Relaxed crystal structures

RuC3O3Br2 (C2/m), relaxed in r2SCAN+rVV10:
{"group": "C2/m", "cell": {"a": 10.515, "b": 7.354, "c": 9.212, "beta": 107.31}, "sites": [["Ru", "4i", 0.0645, 0, 0.2154], ["C", "4i", 0.2438, 0, 0.2091], ["C", "8j", 0.0963, 0.1873, 0.3606], ["O", "4i", 0.353, 0, 0.2139], ["O", "8j", 0.112, 0.3045, 0.4446], ["Br", "4g", 0, 0.2401, 0], ["Br", "4i", 0.1757, 0, 0.7708]]}

RuC3O3I2 (C2/m), relaxed in r2SCAN+rVV10:
{"group": "C2/m", "cell": {"a": 10.962, "b": 7.749, "c": 9.582, "beta": 108.33}, "sites": [["Ru", "4i", 0.0688, 0, 0.2241], ["C", "4i", 0.2407, 0, 0.2184], ["C", "8j", 0.0969, 0.1819, 0.3622], ["O", "4i", 0.3455, 0, 0.2222], ["O", "8j", 0.1101, 0.297, 0.4393], ["I", "4g", 0, 0.2424, 0], ["I", "4i", 0.1779, 0, 0.7583]]}

PtCOI2 (P-1), relaxed in r2SCAN+rVV10:
{"group": "P-1", "cell": {"a": 4.433, "b": 7.283, "c": 10.871, "alpha": 92.76, "beta": 103.17, "gamma": 57.7}, "sites": [["Pt", "2i", 0.0514, 0.0471, 0.18], ["I", "2i", -0.0428, 0.2505, 0.9654], ["I", "2i", 0.0802, 0.3528, 0.3089], ["C", "2i", 0.1044, 0.9045, 0.3265], ["O", "2i", 0.1333, 0.8149, 0.4156]]}

CO (P213), relaxed in r2SCAN+rVV10:
{"group": "P2_13", "cell": {"a": 5.436}, "sites": [["C", "4a", 0.963, 0.963, 0.963], ["O", "4a", 0.0827, 0.0827, 0.0827]]}

LiCO2Br (I4/m), relaxed in r2SCAN+rVV10:
{"group": "I4/m", "cell": {"a": 12.105, "c": 5.325}, "sites": [["Li", "8h", 0.0395, 0.3668, 0], ["C", "8h", 0.154, 0.8154, 0], ["O", "8h", 0.0582, 0.8138, 0], ["O", "8h", 0.1812, 0.2498, 0], ["Br", "8h", 0.158, 0.5421, 0]]}

YC2O4Br3 (C2/m), relaxed in r2SCAN+rVV10:
{"group": "C2/m", "cell": {"a": 10.669, "b": 9.506, "c": 9.536, "beta": 109.48}, "sites": [["Y", "4i", 0.08, 0, 0.8182], ["C", "4i", 0.2446, 0, 0.4424], ["C", "4i", 0.3963, 0, 0.098], ["O", "4i", 0.136, 0, 0.3567], ["O", "4i", 0.2842, 0, 0.0233], ["O", "4i", 0.3512, 0, 0.5243], ["O", "4i", 0.4934, 0, 0.8298], ["Br", "4g", 0, 0.191, 0], ["Br", "8j", 0.1613, 0.2144, 0.6918]]}

YC2O4Cl3 (C2/m), relaxed in r2SCAN+rVV10:
{"group": "C2/m", "cell": {"a": 10.375, "b": 9.007, "c": 9.233, "beta": 107.61}, "sites": [["Y", "4i", 0.0822, 0, 0.8202], ["C", "4i", 0.2452, 0, 0.4409], ["C", "4i", 0.3984, 0, 0.1037], ["O", "4i", 0.1338, 0, 0.3591], ["O", "4i", 0.2846, 0, 0.0307], ["O", "4i", 0.3542, 0, 0.5196], ["O", "4i", 0.5105, 0, 0.1742], ["Cl", "4g", 0, 0.1879, 0], ["Cl", "8j", 0.1666, 0.2132, 0.6998]]}

ScC2O4Br3 (C2/m), relaxed in r2SCAN+rVV10:
{"group": "C2/m", "cell": {"a": 10.513, "b": 9.45, "c": 9.109, "beta": 109.15}, "sites": [["Sc", "4i", 0.0845, 0, 0.8268], ["C", "4i", 0.2334, 0, 0.427], ["C", "4i", 0.3933, 0, 0.1007], ["O", "4i", 0.1217, 0, 0.3434], ["O", "4i", 0.2789, 0, 0.0272], ["O", "4i", 0.3437, 0, 0.506], ["O", "4i", 0.5057, 0, 0.1731], ["Br", "4g", 0, 0.1842, 0], ["Br", "8j", 0.159, 0.2018, 0.6974]]}

InC2O4Br3 (C2/m), relaxed in r2SCAN+rVV10:
{"group": "C2/m", "cell": {"a": 10.73, "b": 9.973, "c": 8.752, "beta": 106.57}, "sites": [["In", "4i", 0.0964, 0, 0.8313], ["C", "4i", 0.2336, 0, 0.4137], ["C", "4i", 0.4045, 0, 0.1275], ["O", "4i", 0.121, 0, 0.3572], ["O", "4i", 0.2912, 0, 0.0767], ["O", "4i", 0.345, 0, 0.4669], ["O", "4i", 0.5161, 0, 0.1784], ["Br", "4g", 0, 0.1759, 0], ["Br", "8j", 0.1745, 0.1945, 0.7001]]}

InBr3 (P21/c), relaxed in r2SCAN+rVV10:
{"group": "P2_1/c", "cell": {"a": 8.983, "b": 5.574, "c": 11.264, "beta": 107.88}, "sites": [["In", "4e", 0.2173, 1.0034, 0.0533], ["Br", "4e", -0.0011, 0.2356, 0.8788], ["Br", "4e", 0.3435, 0.7239, 0.9456], ["Br", "4e", 0.337, 0.2865, 0.2229]]}

ScC2O4Cl3 (C2/m), relaxed in r2SCAN+rVV10:
{"group": "C2/m", "cell": {"a": 10.294, "b": 9.034, "c": 8.662, "beta": 107.2}, "sites": [["Sc", "4i", 0.0897, 0, 0.8316], ["C", "4i", 0.2293, 0, 0.422], ["C", "4i", 0.396, 0, 0.1116], ["O", "4i", 0.114, 0, 0.3477], ["O", "4i", 0.2797, 0, 0.0422], ["O", "4i", 0.3429, 0, 0.4919], ["O", "4i", 0.51, 0, 0.1803], ["Cl", "4g", 0, 0.1804, 0], ["Cl", "8j", 0.1672, 0.1974, 0.7069]]}

RuC3O4Br2 (Cm), relaxed in r2SCAN+rVV10:
{"group": "Cm", "cell": {"a": 11.989, "b": 7.2, "c": 8.848, "beta": 99.28}, "sites": [["Ru", "2a", 0.0508, 0, 0.2032], ["Ru", "2a", -0.0694, 0, -0.2316], ["Br", "4b", 0.0069, 0.2393, -0.0182], ["Br", "2a", -0.1476, 0, 0.2478], ["Br", "2a", -0.2621, 0, -0.168], ["C", "4b", 0.0827, 0.1813, 0.3526], ["O", "4b", 0.1007, 0.2899, 0.4475], ["C", "4b", -0.1189, 0.1844, -0.3715], ["O", "4b", -0.1537, 0.3022, -0.4523], ["O", "2a", 0.228, 0, 0.1456], ["C", "2a", 0.3226, 0, 0.2048], ["O", "2a", 0.4161, 0, 0.2606], ["O", "2a", 0.1077, 0, -0.292], ["C", "2a", 0.1993, 0, -0.2217], ["O", "2a", 0.2908, 0, -0.1578]]}

MgC2O4Cl2 (C2), relaxed in r2SCAN+rVV10:
{"group": "C2", "cell": {"a": 14.534, "b": 8.417, "c": 7.495, "beta": 127.86}, "sites": [["Mg", "2a", 0, 0, 0], ["Mg", "2a", 0, 0.6061, 0], ["Cl", "4c", 0.084, 0.8021, 0.2897], ["Cl", "4c", 0.1253, 0.4442, -0.0112], ["O", "4c", 0.0874, 0.1756, 0.2569], ["C", "4c", 0.118, 0.2964, 0.355], ["O", "4c", 0.1496, 0.4112, 0.46], ["O", "4c", 0.1428, 0.0343, -0.01], ["C", "4c", 0.1406, 0.0864, -0.1575], ["O", "4c", 0.1341, 0.1376, -0.307]]}

ScC2O4Br3 (C2/m), relaxed in r2SCAN:
{"group": "C2/m", "cell": {"a": 11.187, "b": 9.687, "c": 9.132, "beta": 110.03}, "sites": [["Sc", "4i", 0.0864, 0, 0.8338], ["C", "4i", 0.216, 0, 0.4236], ["C", "4i", 0.3818, 0, 0.103], ["O", "4i", 0.1085, 0, 0.3452], ["O", "4i", 0.2719, 0, 0.0371], ["O", "4i", 0.322, 0, 0.4977], ["O", "4i", 0.4896, 0, 0.1687], ["Br", "4g", 0, 0.1799, 0], ["Br", "8j", 0.1581, 0.1969, 0.7068]]}

RuC3O3Cl2 (C2/m), relaxed in r2SCAN+rVV10:
{"group": "C2/m", "cell": {"a": 10.246, "b": 7.175, "c": 9.044, "beta": 105.7}, "sites": [["Ru", "4i", 0.0619, 0, 0.2071], ["C", "4i", 0.2457, 0, 0.1981], ["C", "8j", 0.0961, 0.1892, 0.3556], ["O", "4i", 0.3576, 0, 0.2032], ["O", "8j", 0.1135, 0.3059, 0.4436], ["Cl", "4g", 0, 0.2307, 0], ["Cl", "4i", 0.1707, 0, 0.7787]]}
